Relaxed surfaces of BiInO3 (R3c)

Miller indices refer to the conventional cell with roughly a = 5.8 Å, c = 14.5 Å. A slab's termination, or an adsorbate's site, needn't be the most stable one. Unless it was free, the lattice is the bulk crystal's, which may come from another functional.

A (01-12) slab (6 Bi, 6 In and 18 O atoms), relaxed in r2SCAN with the first 10 atoms held:
30
Lattice="5.862 0 0 0 5.9319 0 0 0 25.0466" pbc="T T F"
O 0.533 2.246 11.399
O 2.398 5.211 11.399
Bi 0 0.076 11.739
Bi 2.931 3.042 11.739
O 4.282 1.21 12.89
O 4.511 4.176 12.89
In 0 2.673 13.544
In 2.931 5.639 13.544
O 1.048 0.684 13.647
O 1.883 3.65 13.647
O 5.084 2.163 7.415
O 3.709 5.129 7.415
Bi 3.073 2.947 7.588
Bi 5.72 5.913 7.588
O 1.779 1.379 8.779
O 1.152 4.345 8.779
In 0.038 2.639 9.359
In 2.893 5.605 9.359
O 4.93 0.511 9.564
O 3.863 3.477 9.564
O 5.345 2.291 15.563
O 3.448 5.257 15.563
Bi 0.034 0.142 15.893
Bi 2.897 3.108 15.893
O 1.568 1.248 17.175
O 1.363 4.214 17.175
In 5.774 2.729 17.622
In 3.02 5.695 17.622
O 4.806 0.813 17.792
O 3.987 3.779 17.792

A (11-20) slab (8 Bi, 8 In and 24 O atoms), relaxed in r2SCAN:
40
Lattice="5.9319 0 0 0.1389 8.3386 0 0 0 25.9544" pbc="T T F"
O 0.607 1.928 7.649
O 4.506 5.901 7.685
O 2.211 8.003 8.136
Bi 5.917 0.089 8.457
Bi 5.372 4.212 8.528
In 2.442 1.807 8.678
In 2.714 6.046 8.663
O 3.126 3.789 8.809
O 0.8 5.78 9.607
O 4.031 1.101 9.926
O 1.039 1.079 10.215
O 3.629 6.122 10.603
O 5.153 3.826 10.876
In 5.503 1.79 11.517
Bi 3.003 4.132 11.498
In 5.667 5.929 11.471
Bi 3.089 8.273 11.512
O 5.258 7.944 12.061
O 3.561 1.964 12.569
O 1.166 5.179 12.867
O 4.132 5.179 13.087
O 0.595 1.964 13.386
O 2.292 7.944 13.893
In 2.537 1.79 14.437
Bi 6.055 8.273 14.442
Bi 5.969 4.132 14.457
In 2.701 5.929 14.483
O 2.187 3.826 15.078
O 0.663 6.122 15.352
O 4.005 1.079 15.739
O 1.065 1.101 16.028
O 3.766 5.78 16.347
O 0.16 3.789 17.145
In 5.408 1.807 17.276
In 5.68 6.046 17.292
Bi 2.406 4.212 17.427
Bi 2.951 0.089 17.497
O 5.177 8.003 17.818
O 3.573 1.928 18.306
O 1.54 5.901 18.27

A (0001) slab (6 Bi, 6 In and 18 O atoms), relaxed in r2SCAN with the first 10 atoms held:
30
Lattice="5.862 0 0 -2.931 5.0767 0 0 0 28.3476" pbc="T T F"
In 0 3.384 12.102
O 0.533 1.517 12.962
O -1.883 3.857 12.962
O 1.351 4.779 12.962
Bi 2.931 1.692 13.81
In 0 0 14.537
O 1.883 0.472 15.398
O 4.511 1.395 15.398
O 2.398 3.21 15.398
Bi 0 3.384 16.246
In 0 0 7.887
O 3.923 0.28 8.18
O 1.212 1.539 8.18
O 3.658 3.258 8.18
Bi 0 3.384 8.942
In 2.931 1.692 9.507
O -1.063 2.093 10.588
O 1.65 3.109 10.588
O -0.587 4.951 10.588
Bi 0 0 11.307
In 2.931 1.692 16.936
O 0.937 2.002 17.861
O -1.666 3.264 17.861
O 0.729 4.887 17.861
Bi 0 0 18.813
In 0 3.384 19.377
O 1.967 0.032 20.243
O 4.851 1.687 20.243
O 1.976 3.357 20.243
Bi 2.931 1.692 21.127

A (02-21) slab (10 Bi, 10 In and 30 O atoms), relaxed in r2SCAN with the first 20 atoms held:
50
Lattice="5.862 0 0 -2.931 9.8891 0 0 0 26.2787" pbc="T T F"
O 2.398 0.963 11.009
Bi 0 1.828 10.981
O 1.883 5.873 11.205
O 4.282 3.342 11.546
In 0 4.945 11.523
Bi 0 9.028 12.232
O -2.398 8.163 12.259
O 1.048 3.184 12.455
O 4.511 0.652 12.796
In 2.931 2.255 12.773
O -0.533 5.473 13.509
Bi 2.931 6.338 13.482
O 1.883 0.495 13.705
O 1.351 7.852 14.047
In 2.931 9.455 14.024
Bi 0 3.649 14.733
O 3.464 2.784 14.76
O -1.883 7.694 14.956
O 1.58 5.163 15.297
In 0 6.765 15.274
Bi 2.701 9.748 7.328
O 0.586 8.988 7.416
O 1.328 1.565 7.646
O -1.266 4.608 7.675
In -0.038 3.076 7.938
Bi 0.138 7.084 8.413
O 4.596 1.363 8.475
O 2.205 6.439 8.515
In 2.703 0.439 8.931
O -2.073 9.003 8.996
Bi 3.138 4.651 9.405
O 0.593 3.588 9.847
O 0.785 8.459 10.003
O -1.34 6.123 10.257
In 2.797 7.633 10.32
Bi 2.908 1.066 15.99
O 2.439 9.866 16.042
O -0.974 5.026 16.24
O 1.36 2.507 16.678
In 2.982 4.168 16.65
O 0.585 7.4 17.227
Bi 2.944 8.116 17.231
O 4.029 2.348 17.404
In -0.058 1.332 17.699
O -1.347 9.764 17.928
O 2.42 5.406 18.233
Bi 0.365 5.54 18.495
O 1.997 9.548 18.71
In 0.128 8.772 18.921
O 0.056 7.046 19.92
